Relaxed structures: Cmcm TiSi2(010) on F-43m GaP(100)

5 cells of TiSi2(010) on 4 of GaP(100), with [10-2] along [01-1]; the film is strained by −2.4% and −3.5% in the plane and +1.7% along its normal. The learned potential PET-MAD placed the film on the substrate, for up to three pairs of terminations. DFT then relaxed up to 6 Å on each side of the interface, with the rest of the substrate held and the rest of the film rigid, and the same atoms of each slab alone.

The interface (28 Ga, 28 P, 40 Si and 20 Ti atoms), relaxed in r2SCAN+rVV10:
116
Lattice="0 7.6854 0 -7.6854 0 0 0 0 46.08" pbc="T T F"
P -1.919 3.831 6.897
P -5.761 7.674 6.897
Ga -4.31 -0.001 8.595
Ga -3.376 3.841 8.59
Ga -0.467 3.842 8.595
Ga -7.219 7.684 8.59
P -7.683 1.92 9.872
P -3.843 1.922 9.872
P -3.841 5.763 9.872
P 0 5.765 9.872
Ga -5.763 1.947 11.252
Ga -1.92 1.894 11.251
Ga -5.763 5.737 11.251
Ga -1.92 5.79 11.252
P -5.765 3.842 12.622
P -1.922 3.842 12.595
P -5.765 7.684 12.595
P -1.922 7.685 12.622
Ga -3.843 0 13.961
Ga 0 0 13.961
Ga -3.843 3.843 13.961
Ga 0 3.843 13.961
P -3.843 1.921 15.32
P 0 1.921 15.32
P -3.843 5.764 15.32
P 0 5.764 15.32
Ga -5.764 1.921 16.678
Ga -1.921 1.921 16.678
Ga -5.764 5.764 16.678
Ga -1.921 5.764 16.678
P -5.764 0 18.037
P -1.921 0 18.037
P -5.764 3.843 18.037
P -1.921 3.843 18.037
Ga -3.843 0 19.395
Ga 0 0 19.395
Ga -3.843 3.843 19.395
Ga 0 3.843 19.395
P -7.684 1.921 20.713
P -3.841 5.764 20.721
P -3.841 1.921 20.766
P -7.684 5.764 20.805
Ga -5.808 1.938 22.092
Ga -1.875 1.902 22.094
Ga -5.697 5.749 22.134
Ga -1.985 5.775 22.136
P -5.693 0.026 23.434
P -1.991 3.813 23.439
P -1.921 0.015 23.51
P -5.76 3.825 23.507
Ga -0.077 4.135 24.756
Ga -7.602 7.376 24.758
Ga -3.833 0.577 24.859
Ga -3.856 3.266 24.868
P -7.668 1.914 25.758
P -3.803 5.758 25.782
Si -7.664 5.752 26.585
Si -4.654 7.316 27.128
Si -1.555 1.148 27.209
Si -6.095 2.672 27.204
Si -3 4.188 27.161
Ti -3.826 1.908 27.673
Ti -6.942 0.342 27.803
Ti -0.707 3.477 27.803
Ti -5.385 5.019 27.812
Ti -2.26 6.483 27.814
Si -7.667 1.909 29.743
Si -3.046 0.372 29.755
Si -5.362 1.132 29.753
Si -2.287 2.685 29.753
Si -4.603 3.445 29.755
Si -6.905 4.222 29.786
Si -1.513 4.99 29.784
Si -3.824 5.751 29.761
Si -6.134 6.513 29.783
Si -0.742 7.282 29.788
Ti -1.523 1.146 31.78
Ti -6.125 2.673 31.78
Ti -3.059 4.209 31.783
Ti -7.667 5.752 31.821
Ti -4.59 7.294 31.783
Si -6.898 0.372 32.39
Si -3.824 1.909 32.39
Si -0.75 3.446 32.39
Si -5.361 4.983 32.39
Si -2.287 6.52 32.39
Si -3.056 0.373 34.003
Si -7.667 1.91 34.003
Si -4.593 3.447 34.003
Si -1.519 4.984 34.003
Si -6.13 6.521 34.003
Ti -5.361 1.141 34.597
Ti -2.287 2.678 34.597
Ti -6.898 4.215 34.597
Ti -3.824 5.753 34.597
Ti -0.749 7.29 34.597
Si -6.897 0.377 36.617
Si -1.517 1.143 36.609
Si -3.823 1.914 36.617
Si -6.128 2.68 36.609
Si -0.749 3.451 36.617
Si -3.054 4.218 36.609
Si -5.36 4.988 36.617
Si -7.665 5.755 36.609
Si -2.286 6.525 36.617
Si -4.591 7.292 36.609
Ti -3.057 0.375 38.586
Ti -7.668 1.912 38.586
Ti -4.594 3.449 38.586
Ti -1.52 4.987 38.586
Ti -6.131 6.524 38.586
Si -5.362 1.143 39.249
Si -2.288 2.68 39.249
Si -6.899 4.217 39.249
Si -3.825 5.755 39.249
Si -0.751 7.292 39.249

The strained slab of Cmcm TiSi2(010) alone (40 Si and 20 Ti atoms), relaxed in r2SCAN+rVV10:
60
Lattice="0 7.6854 0 -7.6854 0 0 0 0 25.6" pbc="T T F"
Si -1.514 1.135 6.852
Si -6.126 2.673 6.852
Si -3.051 4.21 6.852
Si -7.663 5.747 6.852
Si -4.589 7.284 6.852
Ti -6.894 0.367 7.401
Ti -3.82 1.904 7.401
Ti -0.746 3.441 7.401
Ti -5.357 4.978 7.401
Ti -2.283 6.515 7.401
Si -3.052 0.367 9.376
Si -5.356 1.135 9.377
Si -7.663 1.904 9.376
Si -2.283 2.672 9.377
Si -4.589 3.441 9.376
Si -6.894 4.209 9.377
Si -1.515 4.978 9.376
Si -3.82 5.747 9.377
Si -6.126 6.515 9.376
Si -0.746 7.284 9.377
Ti -1.514 1.135 11.393
Ti -6.125 2.672 11.393
Ti -3.051 4.209 11.393
Ti -7.662 5.746 11.393
Ti -4.588 7.283 11.393
Si -6.894 0.366 12.001
Si -3.82 1.903 12.001
Si -0.746 3.44 12.001
Si -5.357 4.977 12.001
Si -2.283 6.514 12.001
Si -3.051 0.367 13.614
Si -7.663 1.904 13.614
Si -4.588 3.441 13.614
Si -1.514 4.978 13.614
Si -6.126 6.515 13.614
Ti -5.356 1.135 14.209
Ti -2.282 2.672 14.209
Ti -6.893 4.209 14.209
Ti -3.819 5.746 14.209
Ti -0.745 7.283 14.209
Si -6.893 0.371 16.228
Si -1.513 1.137 16.221
Si -3.818 1.908 16.228
Si -6.124 2.674 16.221
Si -0.744 3.445 16.228
Si -3.05 4.211 16.221
Si -5.356 4.982 16.228
Si -7.661 5.748 16.221
Si -2.281 6.519 16.228
Si -4.587 7.286 16.221
Ti -3.053 0.369 18.197
Ti -7.664 1.906 18.197
Ti -4.59 3.443 18.197
Ti -1.515 4.98 18.197
Ti -6.127 6.517 18.197
Si -5.358 1.137 18.86
Si -2.284 2.674 18.86
Si -6.895 4.211 18.86
Si -3.821 5.748 18.86
Si -0.747 7.285 18.86

The interface (28 Ga, 28 P, 40 Si and 20 Ti atoms), relaxed in r2SCAN+rVV10:
116
Lattice="0 7.6854 0 -7.6854 0 0 0 0 44.8" pbc="T T F"
Ga -5.764 1.923 7.166
Ga -1.921 5.766 7.166
P -1.918 0.254 7.297
P -1.916 3.591 7.297
P -5.761 4.096 7.297
P -5.759 7.434 7.297
Ga -7.683 3.841 8.745
Ga -3.838 3.842 8.744
Ga -7.681 7.685 8.744
Ga -3.84 7.684 8.745
P -7.679 1.92 10.129
P -3.845 1.92 10.127
P -3.836 5.762 10.129
P -0.002 5.763 10.127
Ga -5.759 1.921 11.483
Ga -1.92 1.922 11.476
Ga -5.763 5.765 11.476
Ga -1.917 5.763 11.483
P -5.764 0 12.837
P -1.921 0 12.837
P -5.764 3.843 12.837
P -1.921 3.843 12.837
Ga -3.843 0 14.195
Ga 0 0 14.195
Ga -3.843 3.843 14.195
Ga 0 3.843 14.195
P -3.843 1.921 15.554
P 0 1.921 15.554
P -3.843 5.764 15.554
P 0 5.764 15.554
Ga -5.764 1.921 16.913
Ga -1.921 1.921 16.913
Ga -5.764 5.764 16.913
Ga -1.921 5.764 16.913
P -5.764 0 18.271
P -1.921 0 18.271
P -5.764 3.843 18.271
P -1.921 3.843 18.271
Ga -7.684 0.046 19.646
Ga -3.844 3.798 19.646
Ga -0.007 3.862 19.606
Ga -3.836 7.668 19.607
P -3.826 1.851 21.007
P -0.013 1.994 21.007
P -3.8 5.756 20.961
P -0.043 5.773 20.961
Ga -5.764 5.765 22.243
Ga -5.762 1.923 22.347
Ga -1.919 1.923 22.417
Ga -1.921 5.766 22.419
P -5.307 3.852 23.702
P -6.216 7.679 23.701
P -1.76 0.011 23.802
P -2.077 3.834 23.801
Ga -7.488 4.42 24.267
Ga -4.035 7.115 24.267
Ti -5.763 1.928 25.767
Ti -4.206 4.926 25.919
Ti -7.321 6.613 25.917
Ti -2.627 0.361 26.207
Ti -1.214 3.492 26.207
Si -0.349 1.245 26.557
Si -3.492 2.609 26.557
Si -6.551 4.266 26.598
Si -4.976 7.274 26.596
Si -1.921 5.769 26.653
Si -6.535 0.395 28.148
Si -4.991 3.459 28.148
Si -1.92 1.927 28.216
Si -0.372 5.003 28.22
Si -3.469 6.537 28.219
Ti -4.242 1.166 28.864
Ti -7.284 2.689 28.864
Ti -2.707 4.227 28.882
Ti -5.763 5.77 28.877
Ti -1.133 7.313 28.882
Si -2.689 0.389 30.869
Si -0.381 1.161 30.872
Si -5.763 1.927 30.86
Si -3.46 2.693 30.872
Si -1.151 3.466 30.869
Si -6.529 4.236 30.873
Si -4.223 4.994 30.867
Si -1.92 5.77 30.869
Si -7.303 6.546 30.867
Si -4.998 7.303 30.873
Ti -6.532 0.39 32.875
Ti -1.92 1.927 32.875
Ti -4.995 3.464 32.875
Ti -0.383 5.001 32.875
Ti -3.458 6.538 32.875
Si -4.226 1.159 33.528
Si -7.3 2.696 33.528
Si -2.688 4.233 33.528
Si -5.763 5.77 33.528
Si -1.151 7.307 33.528
Si -2.688 0.392 35.169
Si -5.763 1.929 35.169
Si -1.151 3.466 35.169
Si -4.226 5.003 35.169
Si -7.3 6.54 35.169
Ti -0.383 1.159 35.698
Ti -3.457 2.696 35.698
Ti -6.531 4.234 35.698
Ti -1.92 5.771 35.698
Ti -4.994 7.308 35.698
Si -6.534 0.394 37.754
Si -4.225 1.16 37.758
Si -1.923 1.931 37.754
Si -7.299 2.697 37.758
Si -4.997 3.468 37.754
Si -2.688 4.235 37.758
Si -0.386 5.005 37.754
Si -5.762 5.772 37.758
Si -3.46 6.542 37.754
Si -1.151 7.309 37.758

The strained slab of Cmcm TiSi2(010) alone (40 Si and 20 Ti atoms), relaxed in r2SCAN+rVV10:
60
Lattice="0 7.6854 0 -7.6854 0 0 0 0 25.6" pbc="T T F"
Ti -2.688 0.392 6.969
Ti -5.761 1.929 6.969
Ti -1.149 3.466 6.97
Ti -4.227 5.003 6.97
Ti -7.301 6.54 6.969
Si -0.382 1.161 7.112
Si -4.995 7.308 7.119
Si -3.455 2.698 7.158
Si -6.531 4.235 7.16
Si -1.921 5.771 7.161
Si -6.532 0.393 8.9
Si -1.911 1.926 8.907
Si -4.992 3.467 8.917
Si -0.383 5.002 8.917
Si -3.465 6.543 8.909
Ti -4.224 1.163 9.679
Ti -7.297 2.698 9.681
Ti -2.688 4.235 9.679
Ti -5.764 5.772 9.68
Ti -1.152 7.307 9.68
Si -2.688 0.392 11.664
Si -0.382 1.16 11.664
Si -5.762 1.929 11.664
Si -3.456 2.697 11.664
Si -1.151 3.466 11.664
Si -6.531 4.235 11.665
Si -4.225 5.004 11.664
Si -1.92 5.772 11.664
Si -7.3 6.541 11.664
Si -4.994 7.309 11.664
Ti -6.531 0.392 13.685
Ti -1.919 1.929 13.685
Ti -4.993 3.466 13.685
Ti -0.382 5.003 13.685
Ti -3.456 6.54 13.685
Si -4.224 1.161 14.338
Si -7.299 2.698 14.338
Si -2.687 4.235 14.338
Si -5.762 5.772 14.338
Si -1.15 7.309 14.338
Si -2.687 0.394 15.979
Si -5.762 1.931 15.979
Si -1.15 3.468 15.979
Si -4.224 5.005 15.979
Si -7.299 6.542 15.979
Ti -0.381 1.161 16.509
Ti -3.455 2.698 16.509
Ti -6.53 4.236 16.509
Ti -1.919 5.773 16.509
Ti -4.993 7.31 16.509
Si -6.533 0.396 18.565
Si -4.224 1.162 18.568
Si -1.921 1.933 18.565
Si -7.298 2.699 18.568
Si -4.996 3.47 18.565
Si -2.687 4.237 18.568
Si -0.384 5.007 18.565
Si -5.761 5.774 18.568
Si -3.458 6.544 18.565
Si -1.15 7.311 18.568

The interface (28 Ga, 28 P, 40 Si and 20 Ti atoms), relaxed in r2SCAN+rVV10:
116
Lattice="0 7.6854 0 -7.6854 0 0 0 0 46.08" pbc="T T F"
P -1.919 3.831 7.053
P -5.761 7.674 7.053
Ga -4.31 -0.001 8.75
Ga -3.376 3.841 8.745
Ga -0.467 3.842 8.75
Ga -7.219 7.684 8.745
P -7.683 1.92 10.027
P -3.843 1.922 10.027
P -3.841 5.763 10.027
P 0 5.765 10.027
Ga -5.763 1.947 11.408
Ga -1.92 1.894 11.406
Ga -5.763 5.737 11.406
Ga -1.92 5.79 11.408
P -1.922 3.842 12.75
P -5.765 7.684 12.75
P -5.765 3.842 12.777
P -1.922 7.685 12.777
Ga -3.843 0 14.116
Ga 0 0 14.116
Ga -3.843 3.843 14.116
Ga 0 3.843 14.116
P -3.843 1.921 15.475
P 0 1.921 15.475
P -3.843 5.764 15.475
P 0 5.764 15.475
Ga -5.764 1.921 16.833
Ga -1.921 1.921 16.833
Ga -5.764 5.764 16.833
Ga -1.921 5.764 16.833
P -5.764 0 18.192
P -1.921 0 18.192
P -5.764 3.843 18.192
P -1.921 3.843 18.192
Ga -3.843 0 19.55
Ga 0 0 19.55
Ga -3.843 3.843 19.55
Ga 0 3.843 19.55
P -3.819 1.915 20.939
P -0.052 1.913 20.869
P -3.82 5.774 20.878
P -0.043 5.776 20.94
Ga -5.831 1.889 22.184
Ga -5.729 5.799 22.204
Ga -1.875 1.899 22.355
Ga -1.991 5.806 22.353
P -5.793 3.833 23.44
P -5.785 0.014 23.6
P -1.941 3.853 23.707
P -1.941 0.01 23.79
Ga -3.976 3.499 24.949
Ga -7.597 4.288 24.92
Ga -3.961 0.505 25.097
Ga -7.601 7.337 25.114
P -4.518 5.779 25.667
P -7.197 2.103 25.892
Ti -4.815 2.145 27.312
Ti -1.619 3.662 27.296
Ti -6.385 5.329 27.302
Ti -3.309 6.807 27.46
Ti -0.169 0.657 27.611
Si -4.015 4.457 27.566
Si -2.489 1.412 27.919
Si -1.023 6.003 27.866
Si -5.581 7.572 28.026
Si -7.028 3.003 28.059
Si -3.305 3.004 29.422
Si -4.765 5.934 29.447
Si -6.329 1.433 29.616
Si -0.205 4.528 29.557
Si -1.738 7.541 29.569
Ti -4.03 0.646 30.22
Ti -0.985 2.204 30.231
Ti -7.087 6.788 30.244
Ti -5.581 3.727 30.275
Ti -2.486 5.243 30.252
Si -0.196 0.65 32.233
Si -2.503 1.418 32.231
Si -4.799 2.185 32.234
Si -7.112 2.958 32.245
Si -1.735 3.717 32.231
Si -4.041 4.488 32.245
Si -6.347 5.264 32.239
Si -0.967 6.025 32.237
Si -3.271 6.793 32.234
Si -5.571 7.565 32.237
Ti -6.344 1.417 34.248
Ti -3.27 2.954 34.248
Ti -0.196 4.491 34.248
Ti -4.807 6.028 34.248
Ti -1.733 7.565 34.248
Si -4.039 0.648 34.901
Si -0.965 2.185 34.901
Si -5.576 3.722 34.901
Si -2.502 5.259 34.901
Si -7.113 6.796 34.901
Si -0.197 0.648 36.542
Si -4.809 2.185 36.542
Si -1.734 3.722 36.542
Si -6.346 5.259 36.542
Si -3.271 6.796 36.542
Ti -2.502 1.416 37.072
Ti -7.113 2.953 37.072
Ti -4.039 4.49 37.072
Ti -0.965 6.027 37.072
Ti -5.576 7.564 37.072
Si -4.04 0.647 39.131
Si -6.348 1.419 39.128
Si -0.966 2.184 39.131
Si -3.273 2.956 39.128
Si -5.577 3.721 39.131
Si -0.199 4.493 39.128
Si -2.503 5.258 39.131
Si -4.811 6.03 39.128
Si -7.114 6.795 39.131
Si -1.736 7.567 39.128
